Relaxed structures from a DFT study of an adatom of C on free-standing monolayer 2H-MoTe2

They can include metastable forms and reference structures, such as a clean host or a free molecule. Learned potentials proposed many of the starting structures, and made any amorphous part.

A slab (CMo36Te72), relaxed in HSE06:
109
Lattice="21.0747 0 0 -10.5374 18.2512 0 0 0 20" pbc="T T F"
Te 0.031 2.046 8.236
Te 3.523 2.016 8.216
Te 7.03 2.028 8.21
Te 10.532 2.028 8.21
Te 14.039 2.017 8.215
Te 17.531 2.047 8.235
Te -1.756 5.115 8.151
Te 1.752 5.085 8.216
Te 5.266 5.068 8.219
Te 8.781 5.071 8.213
Te 12.296 5.069 8.219
Te 15.811 5.086 8.215
Te -3.513 8.122 8.219
Te 0.002 8.121 8.219
Te 3.515 8.117 8.21
Te 7.026 8.111 8.213
Te 10.537 8.111 8.213
Te 14.047 8.117 8.21
Te 5.266 11.149 8.21
Te 12.296 11.149 8.21
Te -5.266 11.155 8.212
Te -1.756 11.16 8.209
Te 1.754 11.155 8.212
Te 8.781 11.156 8.219
Te -7.017 14.19 8.219
Te -3.508 14.193 8.209
Te -0.005 14.193 8.209
Te 3.505 14.19 8.219
Te 7.01 14.192 8.215
Te 10.553 14.192 8.216
Te -8.742 17.215 8.151
Te -5.26 17.234 8.219
Te -1.756 17.235 8.212
Te 1.748 17.234 8.219
Te 5.23 17.215 8.151
Te 8.781 17.201 8.235
Mo 7.033 0.005 10.001
Mo 10.53 0.005 10
C 19.318 1.014 10
Mo 5.277 3.032 10.001
Mo 8.781 3.043 10.001
Mo 12.285 3.033 10
Mo 1.789 3.062 10
Mo 15.773 3.062 9.999
Mo -1.757 3.17 10
Mo -3.486 6.086 10
Mo -0.026 6.085 10
Mo 3.508 6.096 10
Mo 7.026 6.085 10.001
Mo 10.536 6.085 10.001
Mo 14.054 6.096 10
Mo -1.756 9.14 10
Mo 1.764 9.131 10
Mo 5.27 9.125 10
Mo 8.781 9.124 10.001
Mo 12.293 9.126 10
Mo 15.799 9.131 10
Mo -3.509 12.17 10.001
Mo -0.003 12.17 10
Mo 3.512 12.158 10
Mo 7.013 12.166 10
Mo 10.55 12.166 10
Mo 14.05 12.158 10.001
Mo -8.767 15.232 10
Mo -5.256 15.203 10.001
Mo -1.756 15.206 10.001
Mo 1.744 15.203 10
Mo 5.255 15.232 10
Mo 8.781 15.171 10
Mo -10.427 18.187 10
Mo -7.037 18.228 10
Mo 3.525 18.228 10
Mo 6.914 18.188 9.999
Te 0.031 2.046 11.764
Te 3.523 2.016 11.785
Te 7.03 2.028 11.791
Te 10.533 2.028 11.791
Te 14.039 2.017 11.784
Te 17.531 2.047 11.764
Te -1.756 5.115 11.848
Te 1.751 5.085 11.785
Te 5.266 5.068 11.782
Te 8.781 5.071 11.788
Te 12.296 5.069 11.782
Te 15.811 5.085 11.784
Te -3.513 8.121 11.782
Te 0.001 8.121 11.782
Te 3.515 8.117 11.791
Te 7.026 8.111 11.788
Te 10.537 8.111 11.788
Te 14.047 8.116 11.791
Te 5.266 11.149 11.791
Te 12.296 11.149 11.791
Te -5.266 11.155 11.789
Te -1.756 11.159 11.792
Te 1.754 11.155 11.789
Te 8.781 11.157 11.782
Te -7.018 14.19 11.782
Te -3.508 14.193 11.792
Te -0.004 14.193 11.792
Te 3.506 14.19 11.781
Te 7.01 14.192 11.785
Te 10.552 14.192 11.785
Te -8.743 17.215 11.849
Te -5.26 17.234 11.782
Te -1.756 17.235 11.789
Te 1.748 17.234 11.782
Te 5.23 17.215 11.848
Te 8.781 17.202 11.764

A slab (CMo36Te72, charge -1, net moment 1 μB), relaxed in HSE06:
109
Lattice="21.0747 0 0 -10.5374 18.2512 0 0 0 20" pbc="T T F"
Te 0.062 2.084 7.918
Te 7.007 2.011 8.145
Te 10.517 2.017 8.138
Te 14.004 2.012 8.108
Te 1.749 5.073 8.146
Te 5.259 5.063 8.133
Te -3.509 8.148 8.115
Te -0.003 8.113 8.146
Te 7.021 8.109 8.149
Te 10.537 8.105 8.144
Te 8.782 11.149 8.149
Te -5.264 11.162 8.145
Te 5.282 11.163 8.149
Te 12.298 11.151 8.147
Te -7.016 14.189 8.149
Te -3.497 14.189 8.148
Te 0.018 14.196 8.142
Te 10.545 14.188 8.131
Te -8.718 17.197 8.061
Te -5.225 17.208 8.095
Te 8.792 17.242 8.072
Te 3.472 2.013 8.21
Te 17.586 2.092 8.218
Te 8.764 5.059 8.155
Te 12.281 5.056 8.152
Te 15.795 5.081 8.156
Te 3.508 8.106 8.174
Te 14.058 8.115 8.161
Te -1.742 11.155 8.164
Te 1.771 11.161 8.151
Te 3.539 14.21 8.157
Te 7.054 14.218 8.158
Te -1.746 17.229 8.152
Te 1.771 17.237 8.158
Te 5.305 17.275 8.153
Te -1.769 5.025 8.252
Mo 0.048 0.127 9.664
Mo 10.54 0.001 9.935
Mo 14.062 0.018 9.938
Mo 17.617 0.011 9.935
Mo 8.767 3.018 9.932
Mo 12.265 3.013 9.934
Mo 15.664 3.036 9.938
Mo 1.617 3.062 9.948
Mo 5.284 3.063 9.932
Mo 0.046 6.116 9.946
Mo 3.522 6.053 9.943
Mo 7.001 6.08 9.934
Mo 10.526 6.079 9.931
Mo 14.027 6.082 9.935
Mo -3.572 6.197 9.944
Mo -5.244 9.149 9.938
Mo -1.758 9.118 9.941
Mo 1.739 9.14 9.941
Mo 5.28 9.139 9.938
Mo 8.783 9.117 9.933
Mo 12.286 9.129 9.933
Mo -7.019 12.165 9.935
Mo -3.512 12.171 9.936
Mo 0.023 12.182 9.938
Mo 3.533 12.174 9.938
Mo 7.038 12.177 9.937
Mo 10.539 12.168 9.931
Mo -5.25 15.216 9.929
Mo -1.738 15.198 9.935
Mo 1.766 15.206 9.937
Mo 5.295 15.24 9.936
Mo 8.842 15.227 9.93
Mo 12.271 15.18 9.922
Mo -6.944 18.155 9.912
Mo -3.521 18.226 9.932
Mo -1.513 2.865 9.953
Te -1.774 5.039 11.65
C 0.01 0.115 11.718
Te 3.482 2.001 11.653
Te 7.009 2.012 11.718
Te 10.515 2.018 11.728
Te 17.572 2.091 11.67
Te 1.754 5.082 11.747
Te 5.268 5.058 11.741
Te 8.767 5.058 11.709
Te 12.277 5.057 11.715
Te 15.786 5.082 11.722
Te -0.003 8.119 11.741
Te 3.512 8.11 11.707
Te 7.025 8.108 11.721
Te 10.537 8.103 11.72
Te 14.053 8.116 11.709
Te 8.787 11.147 11.717
Te 12.295 11.15 11.718
Te -5.266 11.165 11.728
Te -1.743 11.16 11.713
Te 1.771 11.164 11.727
Te 5.283 11.163 11.726
Te -7.019 14.199 11.711
Te -3.501 14.193 11.72
Te 0.015 14.199 11.73
Te 3.539 14.211 11.718
Te 7.057 14.221 11.713
Te 10.55 14.18 11.728
Te -1.749 17.23 11.715
Te 1.768 17.237 11.715
Te 5.303 17.272 11.719
Te 13.998 2.015 11.765
Te -3.513 8.155 11.768
Te -8.725 17.208 11.785
Te -5.236 17.21 11.754
Te 8.756 17.229 11.85
Te 0.051 2.172 12.082

A slab (CMo36Te72), relaxed in HSE06:
109
Lattice="21.0747 0 0 -10.5374 18.2512 0 0 0 20" pbc="T T F"
Te 0.138 2.27 8.044
Te 8.644 17.005 8.042
Te 10.563 2.02 8.232
Te 14.098 2.003 8.207
Te 15.856 5.046 8.209
Te 8.811 5.062 8.243
Te 12.333 5.051 8.246
Te -1.721 5.179 8.155
Te 3.536 8.131 8.249
Te 10.563 8.097 8.242
Te 14.074 8.099 8.232
Te 0.02 8.162 8.234
Te 5.268 11.13 8.249
Te -5.28 11.18 8.247
Te -1.771 11.182 8.24
Te -0.028 14.2 8.24
Te 3.483 14.159 8.233
Te -1.781 17.24 8.247
Te 5.195 17.159 8.155
Te 3.569 2.032 8.26
Te 7.051 2.021 8.275
Te 17.703 1.951 8.295
Te 1.809 5.144 8.257
Te 5.302 5.08 8.258
Te -3.504 8.138 8.25
Te 7.046 8.104 8.262
Te 8.793 11.126 8.257
Te 12.316 11.141 8.275
Te 1.748 11.163 8.254
Te 6.991 14.12 8.257
Te -7.084 14.249 8.283
Te -3.563 14.229 8.294
Te 10.566 14.152 8.26
Te 1.741 17.223 8.25
Te -5.341 17.268 8.283
Te -9.116 17.435 8.602
Mo 20.215 0.5 9.747
Mo 10.524 0.004 10.028
Mo 8.832 3.043 10.036
Mo 12.345 3.002 10.014
Mo 15.854 3.018 9.986
Mo 1.87 3.099 10.036
Mo -1.556 3.217 9.961
Mo -3.476 6.071 10.006
Mo -0.005 6.142 10.018
Mo 3.556 6.126 10.049
Mo 7.063 6.074 10.042
Mo 10.567 6.071 10.028
Mo 14.114 6.065 10.014
Mo -5.274 9.141 10.028
Mo 1.772 9.138 10.039
Mo 5.278 9.125 10.047
Mo 8.813 9.105 10.042
Mo 12.322 9.088 10.036
Mo -1.736 9.159 10.027
Mo 7.014 12.115 10.048
Mo -3.526 12.166 10.044
Mo -0.019 12.183 10.036
Mo 3.514 12.154 10.038
Mo 8.792 15.091 10.035
Mo -1.758 15.228 10.044
Mo 1.741 15.181 10.027
Mo 5.219 15.192 10.017
Mo 6.976 17.997 9.961
Mo 3.545 18.233 10.006
Mo 3.53 0.09 10.118
Mo 5.302 3.063 10.055
Mo 10.539 12.135 10.054
Mo -7.009 12.188 10.057
Mo 12.229 15.156 10.118
Mo -5.338 15.253 10.074
Mo -3.519 18.234 10.057
C -10.521 18.247 11.402
Te 17.722 1.94 11.621
Te 7.071 2.034 11.823
Te 10.585 2.022 11.818
Te 14.124 2.007 11.795
Te 12.346 5.044 11.79
Te 15.865 5.021 11.794
Te -1.728 5.131 11.838
Te 1.777 5.139 11.817
Te 5.31 5.093 11.838
Te 8.825 5.062 11.827
Te -3.503 8.114 11.789
Te 0.009 8.147 11.823
Te 3.528 8.135 11.843
Te 7.05 8.102 11.825
Te 10.569 8.084 11.827
Te 14.082 8.079 11.818
Te 5.26 11.135 11.842
Te 8.785 11.113 11.838
Te 12.315 11.117 11.822
Te -5.266 11.15 11.837
Te -1.763 11.168 11.831
Te 1.746 11.164 11.821
Te -3.535 14.213 11.816
Te -0.012 14.201 11.831
Te 3.49 14.176 11.823
Te 6.98 14.15 11.816
Te -1.748 17.242 11.837
Te 1.763 17.234 11.788
Te 5.233 17.189 11.837
Te 3.57 2.096 11.872
Te 0.111 2.165 11.891
Te 10.511 14.119 11.871
Te -7.041 14.186 11.886
Te 8.721 17.08 11.892
Te -5.265 17.262 11.885
Te -8.743 17.22 11.958

A slab (CMo36Te72, charge -2), relaxed in HSE06:
109
Lattice="21.0747 0 0 -10.5374 18.2512 0 0 0 20" pbc="T T F"
Te -8.689 17.166 8.045
Te -0.019 2.122 8.067
Te 1.743 5.126 8.139
Te -5.224 17.201 8.141
Te 8.77 17.238 8.115
Te 7 2.015 8.188
Te 10.532 2.023 8.2
Te 14.047 2.023 8.208
Te 17.56 2.033 8.193
Te -1.748 5.086 8.22
Te 5.242 5.056 8.189
Te 8.761 5.06 8.218
Te 12.291 5.067 8.204
Te 15.815 5.067 8.211
Te -3.507 8.117 8.204
Te 0.001 8.138 8.198
Te 3.511 8.116 8.223
Te 7.016 8.111 8.198
Te 10.533 8.113 8.203
Te 14.052 8.113 8.217
Te -5.257 11.15 8.202
Te -1.741 11.16 8.21
Te 1.769 11.168 8.199
Te 5.273 11.164 8.2
Te 8.774 11.158 8.204
Te 12.295 11.164 8.204
Te -7.001 14.189 8.211
Te -3.485 14.181 8.193
Te 0.02 14.198 8.199
Te 3.532 14.207 8.214
Te 7.043 14.212 8.2
Te 10.539 14.2 8.197
Te -1.751 17.235 8.222
Te 1.769 17.239 8.202
Te 5.292 17.25 8.205
Te 3.425 1.981 8.296
Mo 0.104 0.031 9.626
Mo 10.557 0.004 9.991
Mo 17.594 0.005 9.987
Mo 5.282 3.05 9.976
Mo 8.765 3.011 9.986
Mo 12.283 3.042 9.99
Mo 15.799 3.035 9.99
Mo 19.311 3.026 9.975
Mo 1.607 3.192 9.967
Mo -3.514 6.102 9.995
Mo 0.04 6.128 9.984
Mo 3.487 6.063 9.987
Mo 6.989 6.088 9.985
Mo 10.535 6.083 9.987
Mo 14.048 6.075 9.992
Mo -5.256 9.13 9.994
Mo -1.753 9.134 9.993
Mo 5.281 9.141 9.99
Mo 8.773 9.119 9.987
Mo 12.285 9.132 9.989
Mo 1.746 9.153 9.991
Mo -7.008 12.152 9.989
Mo -3.5 12.166 9.99
Mo 0.022 12.179 9.991
Mo 3.521 12.17 9.992
Mo 7.02 12.176 9.989
Mo 10.53 12.166 9.984
Mo -8.778 15.226 9.966
Mo -5.209 15.218 9.978
Mo -1.737 15.187 9.989
Mo 1.764 15.217 9.992
Mo 5.291 15.222 9.991
Mo 8.784 15.252 9.982
Mo -6.977 18.049 9.964
Mo -3.538 18.244 9.985
Mo 3.517 18.246 9.993
Te 3.423 1.977 11.639
Te -7.007 14.207 11.746
C 10.533 18.235 11.738
Te 6.993 2.018 11.777
Te 10.528 2.026 11.778
Te 14.046 2.026 11.775
Te 17.567 2.035 11.776
Te 5.244 5.048 11.777
Te -1.735 5.075 11.753
Te 1.736 5.109 11.824
Te 8.759 5.059 11.754
Te 12.287 5.068 11.776
Te 15.811 5.065 11.775
Te -3.505 8.119 11.786
Te 0.003 8.132 11.782
Te 3.511 8.111 11.756
Te 7.018 8.108 11.777
Te 10.531 8.112 11.772
Te 14.049 8.114 11.767
Te -5.258 11.155 11.782
Te -1.742 11.162 11.774
Te 1.768 11.166 11.784
Te 5.274 11.163 11.782
Te 8.778 11.156 11.77
Te 12.291 11.165 11.772
Te -3.493 14.188 11.779
Te 0.017 14.199 11.783
Te 3.532 14.207 11.771
Te 7.047 14.214 11.776
Te 10.548 14.209 11.759
Te -5.243 17.2 11.814
Te -1.757 17.236 11.755
Te 1.766 17.239 11.784
Te 5.295 17.248 11.777
Te -0.019 2.087 11.902
Te -8.724 17.18 11.913
Te 8.719 17.206 11.955

A slab (CMo36Te72, charge -2), relaxed in HSE06:
109
Lattice="21.0747 0 0 -10.5374 18.2512 0 0 0 20" pbc="T T F"
Te 0.056 2.091 7.838
Te -8.731 17.179 8.039
Te 6.999 2.008 8.139
Te 10.516 2.017 8.14
Te 14.023 2.029 8.13
Te 5.246 5.047 8.139
Te 1.736 5.068 8.137
Te 15.766 5.096 8.129
Te -3.52 8.129 8.126
Te -0.017 8.097 8.141
Te 10.529 8.109 8.146
Te -5.266 11.167 8.148
Te 5.276 11.163 8.147
Te 12.298 11.157 8.15
Te -3.492 14.186 8.144
Te 0.019 14.197 8.143
Te 10.546 14.189 8.132
Te -5.242 17.208 8.104
Te 5.313 17.279 8.135
Te 8.827 17.267 8.106
Te 17.605 2.12 8.245
Te 8.754 5.054 8.172
Te 12.274 5.06 8.163
Te 3.496 8.1 8.184
Te 7.01 8.105 8.152
Te 14.05 8.129 8.177
Te -1.747 11.144 8.179
Te 1.764 11.155 8.15
Te 8.778 11.153 8.162
Te -7.014 14.201 8.176
Te 3.54 14.212 8.164
Te 7.054 14.225 8.151
Te -1.755 17.23 8.17
Te 1.78 17.247 8.164
Te 3.434 1.994 8.274
Te -1.799 4.979 8.301
Mo 0.137 0.192 9.64
Mo 10.545 0.009 9.938
Mo 14.087 0.019 9.938
Mo 17.596 0.011 9.927
Mo -1.409 2.77 9.948
Mo 8.761 2.999 9.938
Mo 12.26 3.01 9.938
Mo 1.514 3.08 9.95
Mo 5.307 3.055 9.942
Mo 15.674 3.124 9.938
Mo 3.511 6.041 9.946
Mo 0.052 6.114 9.947
Mo 6.981 6.081 9.94
Mo 10.52 6.09 9.937
Mo 14.032 6.084 9.941
Mo -1.764 9.092 9.945
Mo 1.718 9.137 9.942
Mo 5.275 9.142 9.939
Mo 8.774 9.11 9.936
Mo 12.269 9.138 9.939
Mo -5.239 9.161 9.944
Mo -7.019 12.159 9.943
Mo -3.518 12.176 9.941
Mo 0.027 12.183 9.939
Mo 3.528 12.166 9.937
Mo 7.021 12.188 9.937
Mo 10.548 12.172 9.935
Mo -5.217 15.223 9.936
Mo -1.738 15.184 9.938
Mo 1.764 15.211 9.937
Mo 8.842 15.204 9.93
Mo 12.257 15.204 9.936
Mo 5.302 15.251 9.934
Mo -7 18.069 9.926
Mo -3.54 18.242 9.938
Mo 17.423 6.17 9.951
Te 3.433 1.985 11.611
Te 17.59 2.115 11.635
Te -1.797 4.99 11.607
C 0.124 0.132 11.714
Te 7.004 2.008 11.74
Te 10.517 2.016 11.736
Te 14.022 2.029 11.746
Te 5.252 5.047 11.747
Te 8.757 5.054 11.704
Te 12.27 5.059 11.714
Te -0.013 8.103 11.749
Te 3.499 8.106 11.7
Te 7.012 8.107 11.725
Te 10.527 8.108 11.729
Te 14.046 8.128 11.706
Te -1.745 11.149 11.705
Te -5.265 11.169 11.738
Te 1.766 11.159 11.729
Te 5.276 11.165 11.728
Te 8.779 11.152 11.71
Te 12.293 11.155 11.728
Te -7.011 14.208 11.705
Te -3.492 14.19 11.733
Te 0.02 14.199 11.733
Te 3.542 14.214 11.709
Te 7.054 14.229 11.717
Te 10.546 14.179 11.736
Te -1.755 17.23 11.706
Te 1.78 17.246 11.711
Te 5.32 17.276 11.732
Te 1.741 5.081 11.761
Te 15.758 5.091 11.758
Te -3.521 8.135 11.768
Te -5.247 17.209 11.761
Te 8.821 17.27 11.771
Te -8.697 17.169 11.879
Te 0.043 2.163 12.162

A slab (CMo36Te72, charge +2), relaxed in rev-vdW-DF2:
109
Lattice="21.2289 0 0 -10.6145 18.3848 0 0 0 20" pbc="T T F"
Te 3.532 2.04 8.134
Te 7.075 2.049 8.128
Te 10.614 2.046 8.124
Te 14.153 2.049 8.127
Te 17.696 2.041 8.132
Te 0 2.054 8.089
Te 5.312 5.104 8.128
Te 8.847 5.108 8.118
Te 12.381 5.108 8.117
Te 15.917 5.104 8.127
Te -3.54 8.163 8.132
Te 0 8.155 8.139
Te 3.54 8.163 8.132
Te 7.079 8.17 8.124
Te 10.615 8.169 8.117
Te 14.151 8.17 8.123
Te -5.316 11.238 8.132
Te -1.773 11.234 8.135
Te 1.773 11.234 8.134
Te 5.316 11.239 8.132
Te 8.851 11.233 8.127
Te 12.378 11.233 8.127
Te -3.554 14.309 8.14
Te 0 14.305 8.135
Te 3.553 14.309 8.14
Te 10.615 14.305 8.132
Te -8.837 17.359 8.09
Te -1.776 17.37 8.133
Te 1.775 17.37 8.132
Te 8.836 17.36 8.09
Te -1.771 5.082 8.15
Te 1.771 5.081 8.151
Te -7.101 14.311 8.151
Te 7.101 14.312 8.15
Te -5.33 17.38 8.152
Te 5.329 17.379 8.15
Mo -0.001 0.001 9.833
Mo 7.069 0.017 9.947
Mo 10.614 0.007 9.941
Mo 14.159 0.016 9.947
Mo 5.302 3.062 9.948
Mo 8.846 3.072 9.937
Mo 12.382 3.072 9.936
Mo 15.927 3.062 9.946
Mo 3.549 6.116 9.947
Mo 7.083 6.126 9.937
Mo 10.615 6.129 9.933
Mo 14.146 6.125 9.936
Mo 17.68 6.116 9.946
Mo -1.772 9.183 9.944
Mo 1.772 9.184 9.944
Mo 5.314 9.19 9.94
Mo 8.852 9.188 9.937
Mo 12.378 9.188 9.936
Mo 15.916 9.19 9.94
Mo -3.548 12.259 9.944
Mo 0 12.257 9.943
Mo 3.548 12.259 9.944
Mo 7.094 12.255 9.947
Mo 10.615 12.263 9.947
Mo 14.136 12.254 9.947
Mo -1.776 15.329 9.945
Mo 1.776 15.329 9.944
Mo 3.493 0.033 9.964
Mo 17.734 0.034 9.963
Mo 1.775 3.011 9.964
Mo 19.453 3.011 9.963
Mo 0 6.104 9.952
Mo -5.33 15.334 9.953
Mo 5.33 15.334 9.952
Mo 8.896 15.343 9.963
Mo 12.333 15.342 9.963
Te 3.56 2.056 11.79
Te 7.087 2.056 11.759
Te 10.614 2.05 11.751
Te 14.142 2.055 11.757
Te 17.668 2.057 11.789
Te -1.781 5.102 11.758
Te 1.781 5.102 11.759
Te 5.323 5.111 11.758
Te 8.851 5.111 11.752
Te 12.378 5.11 11.751
Te 15.906 5.111 11.757
Te -3.544 8.169 11.754
Te 0 8.165 11.756
Te 3.545 8.169 11.754
Te 7.082 8.168 11.751
Te 10.615 8.164 11.752
Te 14.147 8.168 11.75
Te -5.313 11.231 11.754
Te -1.772 11.234 11.753
Te 1.772 11.234 11.753
Te 5.313 11.232 11.754
Te 8.851 11.22 11.758
Te 12.378 11.22 11.758
Te -7.088 14.292 11.759
Te -3.545 14.303 11.757
Te 0 14.303 11.753
Te 3.545 14.304 11.756
Te 7.088 14.294 11.758
Te 10.614 14.273 11.789
Te -5.307 17.377 11.759
Te -1.769 17.371 11.754
Te 1.768 17.371 11.754
Te 5.307 17.377 11.758
C 0.004 0.004 11.867
Te -0.002 2.159 11.909
Te -8.747 17.305 11.911
Te 8.751 17.31 11.906

A slab (CMo36Te72, charge +1, net moment 1 μB), relaxed in rev-vdW-DF2:
109
Lattice="21.2289 0 0 -10.6145 18.3848 0 0 0 20" pbc="T T F"
Te 0.038 2.019 8.01
Te 7.07 2.045 8.116
Te 10.618 2.049 8.109
Te 17.669 2.037 8.062
Te 3.517 2.055 8.143
Te 14.164 2.058 8.111
Te -1.78 5.135 8.054
Te 1.758 5.094 8.131
Te 5.303 5.105 8.108
Te 8.84 5.107 8.108
Te 12.379 5.112 8.108
Te 15.915 5.115 8.098
Te -3.543 8.155 8.122
Te 0.001 8.151 8.12
Te 3.534 8.159 8.118
Te 7.073 8.169 8.104
Te 10.61 8.172 8.097
Te 14.148 8.174 8.105
Te -5.307 11.23 8.109
Te -1.768 11.22 8.118
Te 1.769 11.227 8.113
Te 5.306 11.232 8.103
Te 8.845 11.235 8.097
Te 12.383 11.238 8.104
Te -7.078 14.304 8.109
Te -3.539 14.298 8.113
Te 0.003 14.297 8.108
Te 3.544 14.3 8.107
Te 7.084 14.304 8.11
Te 10.617 14.3 8.097
Te -8.864 17.377 8.14
Te -5.315 17.37 8.113
Te -1.768 17.367 8.112
Te 1.783 17.372 8.116
Te 5.324 17.37 8.106
Te 8.854 17.374 8.111
Mo -1.707 3.044 9.73
Mo 3.535 0.003 9.933
Mo 7.072 0.001 9.924
Mo 10.619 0.009 9.919
Mo 14.181 0.015 9.92
Mo -0.033 0.063 9.942
Mo 1.696 3.049 9.949
Mo 5.309 3.079 9.931
Mo 8.846 3.067 9.921
Mo 12.388 3.071 9.921
Mo 15.932 3.109 9.92
Mo -0.002 6.101 9.936
Mo 3.541 6.113 9.932
Mo 7.07 6.129 9.92
Mo 10.609 6.136 9.915
Mo 14.152 6.134 9.92
Mo 17.668 6.092 9.927
Mo -1.767 9.169 9.929
Mo 1.767 9.182 9.928
Mo 5.309 9.191 9.918
Mo 8.845 9.193 9.911
Mo 12.376 9.192 9.913
Mo 15.914 9.187 9.923
Mo -3.541 12.249 9.921
Mo -7.076 12.257 9.917
Mo 0.002 12.253 9.922
Mo 3.543 12.254 9.918
Mo 7.079 12.252 9.912
Mo 10.609 12.26 9.911
Mo -5.311 15.326 9.921
Mo -1.765 15.321 9.919
Mo 1.776 15.32 9.918
Mo 5.313 15.328 9.918
Mo 8.865 15.326 9.919
Mo 12.372 15.309 9.923
Mo 7.107 18.377 9.923
Te 3.538 2.05 11.735
Te 7.081 2.043 11.735
Te 10.617 2.048 11.731
Te 14.161 2.056 11.732
Te 5.315 5.113 11.747
Te 8.844 5.111 11.729
Te 12.374 5.117 11.728
Te -3.548 8.16 11.734
Te 0.005 8.166 11.742
Te 3.545 8.168 11.734
Te 7.079 8.174 11.728
Te 10.608 8.176 11.727
Te 14.138 8.178 11.732
Te -5.311 11.234 11.731
Te -1.769 11.228 11.731
Te 1.773 11.236 11.731
Te 5.311 11.234 11.728
Te 8.845 11.233 11.724
Te 12.378 11.236 11.722
Te -7.076 14.297 11.731
Te -3.537 14.298 11.727
Te 0.005 14.3 11.73
Te 3.543 14.298 11.727
Te 7.084 14.295 11.72
Te 10.613 14.288 11.737
Te -8.855 17.358 11.727
Te -5.306 17.362 11.74
Te -1.764 17.365 11.729
Te 1.781 17.37 11.723
Te 5.317 17.361 11.734
Te 8.848 17.352 11.748
Te 17.631 2.007 11.821
C -1.686 3.034 11.779
Te 1.772 5.106 11.754
Te 15.896 5.122 11.753
Te -1.775 5.19 11.862
Te 0.135 1.958 11.99

A slab (CMo36Te72, net moment 2 μB), relaxed in rev-vdW-DF2:
109
Lattice="21.2289 0 0 -10.6145 18.3848 0 0 0 20" pbc="T T F"
Te 0.057 2.009 8.058
Te 17.633 2.009 8.057
Te -1.769 5.173 8.057
Te 3.537 2.048 8.173
Te 7.076 2.043 8.177
Te 10.615 2.043 8.176
Te 14.154 2.048 8.173
Te 1.767 5.105 8.17
Te 5.306 5.105 8.172
Te 8.845 5.105 8.175
Te 12.385 5.105 8.172
Te 15.924 5.105 8.169
Te -3.542 8.167 8.172
Te 0.004 8.167 8.172
Te 3.536 8.171 8.172
Te 7.075 8.17 8.172
Te 10.616 8.17 8.172
Te 14.155 8.171 8.172
Te -5.307 11.235 8.176
Te -1.769 11.229 8.18
Te 1.769 11.235 8.177
Te 5.306 11.236 8.176
Te 8.845 11.237 8.172
Te 12.385 11.236 8.176
Te -7.077 14.3 8.177
Te -3.539 14.299 8.179
Te 0.001 14.299 8.178
Te 3.538 14.3 8.177
Te 7.076 14.301 8.173
Te 10.615 14.301 8.173
Te -8.851 17.362 8.173
Te -5.312 17.366 8.18
Te -1.769 17.364 8.179
Te 1.774 17.366 8.18
Te 5.313 17.361 8.173
Te 8.846 17.366 8.17
Mo -1.77 3.064 9.668
Mo -0.009 0.021 9.973
Mo 3.528 0.006 9.983
Mo 7.075 0.002 9.987
Mo 10.616 0.002 9.987
Mo 14.164 0.006 9.983
Mo 17.7 0.02 9.973
Mo 1.747 3.061 9.973
Mo 5.307 3.066 9.985
Mo 8.846 3.063 9.987
Mo 12.384 3.066 9.985
Mo 15.944 3.062 9.972
Mo -3.525 6.11 9.972
Mo -0.013 6.11 9.972
Mo 3.539 6.129 9.98
Mo 7.075 6.129 9.983
Mo 10.616 6.129 9.983
Mo 14.153 6.128 9.98
Mo -5.309 9.191 9.985
Mo -1.769 9.18 9.982
Mo 1.77 9.191 9.985
Mo 5.307 9.191 9.983
Mo 8.846 9.192 9.981
Mo 12.384 9.191 9.983
Mo -7.075 12.257 9.987
Mo -3.539 12.254 9.987
Mo 0.001 12.255 9.987
Mo 3.538 12.257 9.987
Mo 7.077 12.257 9.983
Mo 10.613 12.258 9.983
Mo -5.31 15.321 9.988
Mo -1.769 15.321 9.987
Mo 1.771 15.321 9.988
Mo 5.309 15.32 9.986
Mo 8.845 15.32 9.981
Mo 12.382 15.32 9.986
C -1.769 3.064 11.744
Te 3.529 2.05 11.79
Te 7.075 2.044 11.797
Te 10.616 2.044 11.797
Te 14.162 2.05 11.79
Te 1.765 5.105 11.783
Te 5.306 5.11 11.794
Te 8.846 5.108 11.792
Te 12.385 5.11 11.793
Te 15.926 5.104 11.783
Te -3.539 8.16 11.789
Te 0.001 8.16 11.79
Te 3.54 8.168 11.794
Te 7.077 8.171 11.792
Te 10.614 8.171 11.792
Te 14.151 8.168 11.793
Te -5.307 11.233 11.797
Te -1.769 11.226 11.793
Te 1.769 11.234 11.797
Te 5.308 11.234 11.793
Te 8.845 11.234 11.792
Te 12.383 11.234 11.792
Te -7.078 14.3 11.797
Te -3.539 14.299 11.796
Te 0.001 14.299 11.797
Te 3.539 14.3 11.797
Te 7.079 14.299 11.794
Te 10.611 14.299 11.795
Te -8.855 17.368 11.79
Te -5.315 17.368 11.794
Te -1.769 17.364 11.797
Te 1.777 17.368 11.794
Te 5.318 17.368 11.79
Te 8.846 17.368 11.784
Te 0.079 1.997 11.943
Te 17.612 1.997 11.943
Te -1.769 5.198 11.942
